Relaxed structures from a DFT study of P on Si's site at the perfect screw dislocation in SiC (F-43m)

They can include metastable forms and reference structures, such as a clean host or a free molecule. Learned potentials proposed many of the starting structures, and made any amorphous part.

Carriers that the clean core traps (288 C and 288 Si atoms, charge -2, net moment 1.8 μB), relaxed in r2SCAN:
576
Lattice="16.3671 -15.1168 1.5399 15.8743 15.1168 -1.5401 0 0 12.3218" pbc="T T T"
Si 23.154 7.871 -0.746
C 10.64 7.191 -0.57
C 21.36 7.274 -0.59
Si 10.643 5.307 -0.521
Si 12.423 7.832 -0.466
Si 19.551 10.424 -0.459
C 14.234 4.708 -0.386
C 19.58 4.759 -0.442
Si 16.01 5.356 -0.381
C 16 7.243 -0.413
Si 17.78 7.89 -0.442
C 12.42 9.716 -0.436
C 17.771 9.778 -0.399
Si 14.194 10.365 -0.367
Si 14.262 2.821 -0.276
C 14.175 12.25 -0.254
Si 15.937 12.909 -0.222
C 10.922 -0.392 0.05
Si 31.341 0.305 0.021
Si 23.1 0.417 -0.032
C 15.879 14.795 -0.025
Si 4.421 0.367 0.072
C 19.771 -2.812 0.309
Si 10.879 -2.281 0.299
C 4.372 2.248 0.302
Si 27.686 2.782 0.327
Si 21.544 -2.158 0.367
C 25.905 2.119 0.415
C 9.128 -2.989 0.528
Si 6.146 2.868 0.506
Si 9.096 -4.817 0.605
C 6.142 4.755 0.585
C 23.401 -5.344 0.667
Si 24.062 5.348 0.696
C 24.065 7.234 0.742
C 7.285 -5.362 0.844
Si 7.937 5.341 0.815
C 7.942 7.23 0.77
Si 25.187 -4.741 0.909
C 22.259 4.783 0.92
Si 9.737 7.831 0.926
C 25.167 -2.818 0.988
Si 22.256 2.923 0.995
Si 20.463 7.906 0.987
C 20.46 9.796 1.037
Si 5.421 -2.139 1.146
C 8.27 -0.459 1.125
C 9.803 2.147 1.072
C 11.551 4.686 1.063
Si 13.33 5.328 1.129
Si 18.684 5.382 1.107
C 13.322 7.214 1.091
C 18.679 7.269 1.082
Si 15.1 7.861 1.128
Si 11.519 10.345 1.09
C 3.65 -2.802 1.204
Si 26.957 -2.251 1.212
C 20.491 2.25 1.209
Si 11.575 2.797 1.175
C 16.908 4.736 1.168
C 15.091 9.746 1.165
Si 16.865 10.397 1.168
C 15.163 2.194 1.301
Si 16.929 2.849 1.277
C 16.838 12.282 1.284
Si 20.485 0.359 1.447
C 26.852 -0.375 1.457
C 18.75 -0.294 1.531
Si 9.948 0.267 1.464
Si 15.225 0.307 1.509
Si 28.655 0.279 1.546
C 13.473 -0.351 1.556
C 5.316 -0.257 1.581
Si 1.751 0.337 1.553
Si 13.52 -2.236 1.75
C 15.409 -12.923 1.753
Si 17.174 -12.268 1.777
C 17.084 -2.835 1.768
Si 18.849 -2.177 1.783
C 28.6 2.162 1.813
Si 3.473 2.874 1.845
C 17.154 -10.381 1.883
Si 13.574 -9.794 1.921
Si 18.929 -9.734 1.944
Si 15.346 -7.257 1.924
C 15.337 -5.372 1.886
Si 17.112 -4.72 1.884
C 11.756 -2.889 1.855
C 11.792 -10.44 1.986
C 13.567 -7.906 1.959
C 18.926 -7.847 1.97
C 20.707 -5.319 2.016
Si 11.766 -4.772 1.962
Si 8.182 -2.249 2.014
Si 9.984 -7.284 2.125
Si 20.709 -7.207 2.065
C 9.986 -5.405 2.126
Si 22.498 -4.694 2.146
C 22.506 -2.794 2.05
Si 6.996 0.443 2.11
C 7.052 2.308 2.099
Si 24.98 2.805 2.097
C 24.979 4.697 2.165
Si 23.156 7.88 2.335
Si 6.377 -4.696 2.446
C 8.857 4.699 2.427
C 26.106 -5.407 2.466
C 6.385 -2.794 2.542
Si 23.117 0.444 2.481
C 23.173 2.308 2.493
Si 8.86 2.806 2.494
Si 21.362 5.393 2.502
C 10.636 7.208 2.512
C 21.363 7.276 2.494
Si 24.303 -2.247 2.578
C 19.581 4.76 2.64
Si 10.645 5.318 2.56
Si 12.421 7.838 2.614
Si 17.778 7.888 2.639
C 12.413 9.724 2.644
Si 19.549 10.418 2.621
C 27.877 -2.889 2.736
Si 19.595 2.875 2.747
C 14.23 4.703 2.695
Si 16.008 5.353 2.7
C 15.999 7.24 2.667
C 17.77 9.774 2.681
Si 14.19 10.369 2.714
Si 2.728 -2.178 2.809
Si 29.641 -2.236 2.842
C 12.479 2.161 2.778
C 17.829 2.226 2.837
Si 14.254 2.814 2.805
C 14.165 12.255 2.827
Si 15.931 12.91 2.861
C 29.594 -0.351 3.035
C 21.437 -0.257 3.012
Si 12.535 0.278 3.046
Si 17.872 0.338 3.039
C 10.731 -0.376 3.134
C 2.629 -0.294 3.061
C 16.126 -0.322 3.076
Si 26.069 0.267 3.128
Si 31.345 0.306 3.083
Si 4.364 0.358 3.145
C 15.866 14.796 3.06
C 18.075 -12.892 3.295
Si 14.5 -12.301 3.326
C 14.422 -2.866 3.306
Si 16.183 -2.207 3.273
C 14.477 -10.412 3.437
Si 16.253 -9.762 3.432
Si 14.441 -4.751 3.418
C 19.77 -2.801 3.388
Si 10.837 -2.252 3.38
Si 21.541 -2.138 3.446
C 4.37 2.25 3.383
Si 27.696 2.797 3.417
C 19.827 -10.358 3.492
C 16.246 -7.875 3.465
Si 12.671 -7.283 3.517
Si 18.025 -7.227 3.493
C 12.668 -5.4 3.488
C 18.017 -5.339 3.451
Si 19.797 -4.692 3.511
C 24.391 -0.46 3.467
C 25.925 2.146 3.518
Si 10.893 -9.805 3.572
Si 21.607 -9.727 3.63
C 10.89 -7.923 3.62
C 21.608 -7.846 3.638
C 9.046 -2.818 3.604
Si 6.135 2.923 3.597
C 23.405 -5.362 3.747
Si 9.067 -4.742 3.682
C 6.138 4.784 3.672
Si 23.4 -7.245 3.796
Si 24.058 5.342 3.775
C 24.063 7.23 3.819
C 7.28 -5.345 3.925
Si 7.941 5.348 3.897
C 7.943 7.234 3.853
Si 25.216 -4.817 3.986
C 22.263 4.755 4.007
Si 9.737 7.832 4.025
C 25.249 -2.989 4.063
Si 22.267 2.868 4.085
C 11.545 4.676 4.143
Si 20.459 7.905 4.068
C 20.453 9.789 4.118
Si 5.423 -2.16 4.225
C 9.784 2.119 4.176
C 16.907 4.735 4.249
Si 13.327 5.324 4.209
Si 18.682 5.381 4.188
C 13.32 7.212 4.17
C 18.677 7.267 4.162
Si 15.1 7.861 4.207
C 15.092 9.746 4.243
Si 11.518 10.342 4.182
Si 16.867 10.398 4.247
C 3.65 -2.812 4.282
Si 27 -2.28 4.292
C 20.493 2.249 4.29
Si 11.565 2.782 4.263
C 15.162 2.193 4.379
Si 16.928 2.849 4.355
C 16.841 12.285 4.361
C 27.043 -0.393 4.542
Si 20.542 0.368 4.52
C 13.47 -0.354 4.604
C 5.258 -0.291 4.638
C 18.78 -0.287 4.607
Si 1.748 0.337 4.644
Si 15.22 0.305 4.571
Si 28.738 0.278 4.629
Si 6.978 0.416 4.624
Si 9.902 0.241 4.722
C 15.409 -12.923 4.83
Si 13.516 -2.24 4.818
Si 17.175 -12.269 4.855
C 11.752 -2.895 4.913
C 17.088 -2.832 4.851
Si 18.854 -2.171 4.864
C 28.619 2.163 4.893
Si 3.472 2.874 4.928
C 17.154 -10.382 4.963
Si 13.577 -9.789 5.004
Si 18.929 -9.736 5.024
C 13.569 -7.902 5.042
C 18.924 -7.851 5.05
Si 15.347 -7.255 5.005
C 15.339 -5.369 4.969
Si 11.764 -4.776 5.03
Si 17.114 -4.718 4.966
C 11.798 -10.431 5.07
Si 20.706 -7.215 5.144
C 20.7 -5.329 5.094
C 22.487 -2.822 5.108
C 24.383 -0.47 5.143
Si 9.983 -7.287 5.187
C 9.983 -5.407 5.175
Si 22.488 -4.709 5.217
C 7.041 2.24 5.157
Si 24.961 2.8 5.179
C 24.969 4.695 5.247
Si 8.174 -2.3 5.271
Si 23.154 7.871 5.415
Si 6.367 -4.709 5.536
Si 24.295 -2.3 5.482
C 8.848 4.692 5.506
C 26.104 -5.406 5.578
C 6.366 -2.822 5.645
C 8.262 -0.47 5.61
C 23.163 2.241 5.595
Si 8.84 2.798 5.573
Si 10.643 5.307 5.64
Si 21.359 5.395 5.573
C 10.64 7.191 5.591
C 21.36 7.274 5.57
C 19.58 4.758 5.719
C 16 7.243 5.748
Si 12.423 7.832 5.695
Si 17.78 7.89 5.719
C 12.42 9.716 5.725
Si 19.551 10.424 5.702
C 27.873 -2.894 5.84
Si 19.593 2.873 5.825
C 14.234 4.708 5.775
Si 16.01 5.356 5.78
C 17.771 9.778 5.762
Si 14.194 10.365 5.794
Si 2.733 -2.172 5.888
Si 29.637 -2.239 5.934
C 12.497 2.165 5.86
C 17.826 2.225 5.916
Si 14.262 2.821 5.885
C 14.175 12.25 5.907
Si 15.937 12.909 5.939
Si 26.023 0.241 6.031
C 29.591 -0.354 6.148
C 2.659 -0.288 6.145
C 21.379 -0.291 6.115
Si 12.618 0.278 6.123
Si 17.869 0.338 6.109
Si 23.099 0.418 6.129
C 15.879 14.795 6.136
C 10.922 -0.392 6.211
C 16.113 -0.321 6.153
Si 31.341 0.305 6.182
Si 4.421 0.367 6.233
C 18.072 -12.892 6.377
Si 14.508 -12.296 6.407
C 14.412 -2.862 6.385
Si 16.177 -2.207 6.352
C 14.481 -10.41 6.518
Si 16.256 -9.761 6.513
C 16.247 -7.875 6.545
C 18.017 -5.342 6.532
Si 14.436 -4.748 6.498
C 19.771 -2.812 6.47
Si 10.879 -2.281 6.46
Si 21.544 -2.158 6.528
C 4.372 2.248 6.463
Si 27.686 2.782 6.488
C 19.827 -10.357 6.574
Si 12.666 -7.28 6.598
Si 18.025 -7.228 6.574
C 12.66 -5.394 6.569
Si 19.796 -4.698 6.591
C 25.905 2.119 6.576
Si 10.887 -9.802 6.653
Si 21.607 -9.719 6.721
C 10.881 -7.911 6.701
C 21.609 -7.838 6.723
C 9.128 -2.989 6.689
Si 6.146 2.867 6.667
C 6.142 4.755 6.746
C 23.401 -5.344 6.828
Si 9.096 -4.817 6.766
Si 23.403 -7.236 6.878
Si 24.062 5.347 6.857
C 7.942 7.23 6.931
C 24.065 7.234 6.903
C 7.285 -5.362 7.005
Si 7.937 5.341 6.975
Si 25.187 -4.741 7.07
C 25.167 -2.818 7.149
C 22.259 4.784 7.081
Si 9.737 7.831 7.087
Si 20.463 7.906 7.148
C 9.803 2.147 7.233
Si 22.256 2.923 7.156
C 11.551 4.686 7.224
C 18.679 7.269 7.243
C 20.46 9.796 7.197
Si 5.421 -2.139 7.307
C 8.27 -0.459 7.286
Si 11.575 2.797 7.336
C 16.908 4.736 7.329
Si 13.33 5.328 7.29
Si 18.684 5.382 7.268
C 13.322 7.214 7.252
Si 15.1 7.861 7.288
C 15.091 9.746 7.326
Si 11.519 10.345 7.25
Si 16.865 10.397 7.329
C 3.649 -2.802 7.365
Si 26.957 -2.251 7.373
C 20.491 2.25 7.37
Si 16.929 2.849 7.438
C 16.838 12.282 7.444
C 15.163 2.194 7.462
C 26.852 -0.375 7.618
Si 9.948 0.267 7.625
Si 20.485 0.359 7.608
C 13.473 -0.351 7.717
C 5.316 -0.257 7.742
C 18.75 -0.294 7.692
Si 1.751 0.337 7.714
Si 15.225 0.307 7.67
Si 28.655 0.279 7.707
C 15.409 -12.923 7.914
Si 17.174 -12.268 7.937
C 17.084 -2.835 7.929
Si 13.52 -2.236 7.911
Si 18.849 -2.177 7.944
C 17.154 -10.381 8.044
C 15.337 -5.372 8.047
Si 17.112 -4.72 8.045
C 11.757 -2.889 8.016
C 28.6 2.162 7.974
Si 3.473 2.874 8.006
C 11.792 -10.44 8.147
Si 13.574 -9.794 8.082
Si 18.929 -9.734 8.105
C 13.567 -7.906 8.12
C 18.926 -7.847 8.131
Si 15.346 -7.257 8.084
Si 11.766 -4.772 8.123
Si 20.709 -7.207 8.226
C 20.707 -5.319 8.177
C 22.506 -2.794 8.211
Si 8.182 -2.249 8.175
Si 9.984 -7.284 8.286
C 9.986 -5.405 8.287
Si 22.498 -4.694 8.307
Si 6.996 0.443 8.271
C 7.052 2.308 8.26
Si 24.98 2.805 8.258
C 24.979 4.697 8.326
Si 23.156 7.88 8.496
C 26.106 -5.406 8.627
Si 6.377 -4.696 8.607
Si 23.118 0.444 8.642
C 8.857 4.699 8.588
C 6.385 -2.794 8.703
Si 24.303 -2.248 8.739
C 23.173 2.308 8.654
Si 8.86 2.806 8.655
Si 10.645 5.318 8.721
Si 21.362 5.393 8.663
C 10.636 7.208 8.673
C 21.363 7.276 8.655
C 19.582 4.76 8.801
C 15.999 7.24 8.828
Si 12.421 7.838 8.775
Si 17.778 7.888 8.8
C 12.413 9.724 8.805
C 17.77 9.774 8.842
Si 19.55 10.418 8.782
C 27.877 -2.889 8.897
C 12.479 2.161 8.939
Si 19.595 2.875 8.908
C 14.23 4.703 8.856
Si 16.008 5.353 8.861
Si 14.19 10.369 8.875
Si 2.728 -2.178 8.97
Si 29.641 -2.236 9.003
C 17.829 2.226 8.998
Si 14.254 2.814 8.966
C 14.165 12.255 8.988
Si 15.931 12.91 9.022
C 29.594 -0.351 9.196
C 2.629 -0.294 9.222
C 16.126 -0.322 9.237
C 21.438 -0.257 9.173
Si 12.535 0.278 9.207
Si 17.872 0.338 9.2
Si 31.345 0.306 9.244
C 15.866 14.796 9.221
C 10.731 -0.376 9.295
Si 26.069 0.267 9.289
Si 4.364 0.358 9.306
Si 16.183 -2.207 9.434
C 18.075 -12.892 9.456
Si 14.5 -12.301 9.487
C 14.422 -2.866 9.467
C 19.771 -2.801 9.549
Si 10.837 -2.252 9.54
C 4.37 2.25 9.544
C 14.477 -10.412 9.598
Si 16.254 -9.762 9.593
C 16.246 -7.875 9.626
C 12.668 -5.4 9.648
C 18.017 -5.339 9.612
Si 14.441 -4.751 9.579
Si 21.542 -2.138 9.607
C 24.391 -0.46 9.628
Si 27.696 2.797 9.578
C 19.827 -10.358 9.653
Si 10.894 -9.805 9.733
Si 12.671 -7.283 9.678
Si 18.025 -7.227 9.654
Si 19.797 -4.692 9.672
C 25.925 2.146 9.679
Si 21.607 -9.727 9.791
C 10.89 -7.923 9.781
C 21.608 -7.846 9.799
Si 9.067 -4.742 9.843
C 9.046 -2.818 9.765
Si 6.135 2.923 9.758
C 6.138 4.784 9.833
C 23.405 -5.362 9.908
Si 24.058 5.342 9.936
Si 23.4 -7.245 9.957
C 7.943 7.234 10.014
C 24.063 7.23 9.979
C 7.28 -5.345 10.086
Si 25.217 -4.817 10.147
Si 7.941 5.348 10.058
C 25.249 -2.989 10.225
Si 22.267 2.868 10.246
C 22.263 4.755 10.168
Si 9.737 7.832 10.186
Si 20.459 7.905 10.229
C 9.784 2.119 10.336
C 11.545 4.676 10.304
Si 18.682 5.381 10.349
C 13.32 7.212 10.331
C 18.677 7.267 10.323
C 20.453 9.789 10.279
Si 11.518 10.341 10.343
C 3.65 -2.812 10.443
Si 5.423 -2.16 10.386
Si 11.565 2.782 10.424
C 16.907 4.736 10.41
Si 13.327 5.324 10.37
Si 15.1 7.861 10.368
C 15.092 9.747 10.404
Si 16.867 10.398 10.408
Si 27 -2.28 10.453
C 15.162 2.193 10.54
C 20.493 2.249 10.451
Si 16.928 2.849 10.516
C 16.841 12.285 10.522
C 27.043 -0.393 10.703
Si 15.22 0.305 10.732
Si 20.542 0.368 10.681
C 13.47 -0.354 10.765
C 5.258 -0.291 10.798
C 18.781 -0.287 10.768
Si 1.748 0.337 10.805
Si 28.738 0.278 10.79
Si 6.978 0.416 10.785
Si 9.902 0.241 10.883
C 15.409 -12.923 10.991
Si 17.175 -12.269 11.016
C 17.088 -2.832 11.012
Si 13.516 -2.24 10.979
Si 18.854 -2.171 11.025
C 17.154 -10.382 11.124
C 15.339 -5.369 11.13
Si 17.114 -4.718 11.127
C 11.752 -2.895 11.074
C 28.619 2.163 11.054
Si 3.472 2.874 11.089
C 11.798 -10.431 11.231
Si 13.577 -9.789 11.165
Si 18.929 -9.736 11.185
C 13.569 -7.902 11.203
C 18.924 -7.851 11.211
Si 15.347 -7.255 11.166
Si 11.764 -4.776 11.191
Si 9.983 -7.287 11.348
Si 20.706 -7.215 11.305
C 9.983 -5.407 11.336
C 20.7 -5.329 11.255
C 22.488 -2.822 11.269
C 24.383 -0.47 11.304
C 7.041 2.24 11.318
Si 24.961 2.8 11.34
Si 22.488 -4.709 11.378
Si 8.174 -2.3 11.431
C 24.969 4.695 11.408
Si 24.296 -2.3 11.643
C 26.104 -5.406 11.739
Si 6.367 -4.709 11.697
Si 8.84 2.798 11.734
C 8.848 4.692 11.667
Si 21.359 5.395 11.734
C 6.366 -2.822 11.806
C 8.262 -0.47 11.771
C 23.163 2.241 11.756
C 27.873 -2.894 12.001
Si 2.733 -2.172 12.049
C 12.497 2.165 12.021
Si 19.593 2.873 11.986
Si 29.637 -2.239 12.095
C 17.826 2.225 12.077
Si 26.023 0.242 12.192
C 29.591 -0.354 12.309
C 2.659 -0.288 12.306
C 16.113 -0.321 12.314
C 21.38 -0.291 12.276
Si 12.618 0.278 12.284
Si 17.869 0.338 12.27
C 18.072 -12.892 12.538
C 14.412 -2.862 12.546
Si 16.177 -2.206 12.513
Si 14.508 -12.296 12.568
C 14.481 -10.41 12.679
C 19.827 -10.357 12.735
Si 16.256 -9.761 12.674
C 16.248 -7.875 12.706
Si 18.025 -7.228 12.734
C 12.66 -5.394 12.729
C 18.017 -5.342 12.693
Si 14.436 -4.748 12.659
Si 10.887 -9.802 12.814
Si 12.666 -7.28 12.759
Si 19.796 -4.698 12.752
Si 21.607 -9.719 12.882
C 10.881 -7.911 12.862
C 21.609 -7.838 12.884
Si 23.403 -7.236 13.039
